Relaxed structures: Fr2Mn2BrCl5

In Fr2Mn2BrCl5, a fraction x of the Mn atoms was replaced by Cd. Every composition used one cell of 10 atoms with 2 of these sites, and the atoms and the lattice relaxed.

Fr2MnCdBrCl5 (Cm), spin-polarized, relaxed in PBEsol:
{"group": "Cm", "cell": {"a": 12.8, "b": 7.414, "c": 6.341, "beta": 90.03}, "sites": [["Br", "2a", 0.1695, 0, 0.2574], ["Cd", "2a", 0.4989, 0.5, 0.9996], ["Cl", "2a", 0.3398, 0.5, 0.7406], ["Cl", "4b", 0.0763, 0.2368, 0.7368], ["Cl", "4b", 0.4211, 0.2648, 0.2626], ["Fr", "2a", 0.1659, 0.5, 0.2476], ["Fr", "2a", 0.3345, 0, 0.7532], ["Mn", "2a", 0.4967, 0.5, 0.5027]]}

Fr2MnCdBrCl5 (Cm), spin-polarized, relaxed in r2SCAN:
{"group": "Cm", "cell": {"a": 13.023, "b": 7.542, "c": 6.43, "beta": 90.02}, "sites": [["Br", "2a", 0.1682, 0, 0.7441], ["Cd", "2a", 0.499, 0.5, 0.0004], ["Cl", "2a", 0.341, 0.5, 0.2578], ["Cl", "4b", 0.0756, 0.235, 0.2617], ["Cl", "4b", 0.4217, 0.2666, 0.7389], ["Fr", "2a", 0.1658, 0.5, 0.7518], ["Fr", "2a", 0.3347, 0, 0.2474], ["Mn", "2a", 0.4966, 0.5, 0.4974]]}

Fr2MnCdBrCl5 (Cm), spin-polarized, relaxed in r2SCAN+rVV10:
{"group": "Cm", "cell": {"a": 12.79, "b": 7.407, "c": 6.347, "beta": 90.26}, "sites": [["Br", "2a", 0.1706, 0, 0.2584], ["Cd", "2a", 0.499, 0.5, 0.9995], ["Cl", "2a", 0.3378, 0.5, 0.7405], ["Cl", "4b", 0.0777, 0.2398, 0.7393], ["Cl", "4b", 0.42, 0.2618, 0.2604], ["Fr", "2a", 0.1654, 0.5, 0.2433], ["Fr", "2a", 0.3352, 0, 0.7564], ["Mn", "2a", 0.4966, 0.5, 0.5026]]}

Fr2Cd2BrCl5 (Amm2), relaxed in PBEsol:
{"group": "Amm2", "cell": {"a": 6.502, "b": 7.451, "c": 12.847}, "sites": [["Br", "2b", 0.5, 0, 0.1713], ["Cd", "4c", 0.2489, 0, 0.9982], ["Cl", "2a", 0, 0, 0.8373], ["Cl", "4d", 0, 0.2415, 0.0779], ["Cl", "4e", 0.5, 0.2398, 0.9195], ["Fr", "2a", 0, 0, 0.3343], ["Fr", "2b", 0.5, 0, 0.6658]]}

Fr2Cd2BrCl5 (Amm2), relaxed in r2SCAN:
{"group": "Amm2", "cell": {"a": 6.557, "b": 7.573, "c": 13.067}, "sites": [["Br", "2a", 0, 0, 0.8304], ["Cd", "4c", 0.2512, 0, 0.0018], ["Cl", "2b", 0.5, 0, 0.1613], ["Cl", "4d", 0, 0.2376, 0.0797], ["Cl", "4e", 0.5, 0.2393, 0.9227], ["Fr", "2a", 0, 0, 0.3343], ["Fr", "2b", 0.5, 0, 0.6654]]}

Fr2Cd2BrCl5 (Amm2), relaxed in r2SCAN+rVV10:
{"group": "Amm2", "cell": {"a": 6.466, "b": 7.436, "c": 12.843}, "sites": [["Br", "2b", 0.5, 0, 0.1723], ["Cd", "4c", 0.2488, 0, 0.9981], ["Cl", "2a", 0, 0, 0.8354], ["Cl", "4d", 0, 0.2443, 0.0791], ["Cl", "4e", 0.5, 0.2428, 0.9187], ["Fr", "2a", 0, 0, 0.3344], ["Fr", "2b", 0.5, 0, 0.6659]]}
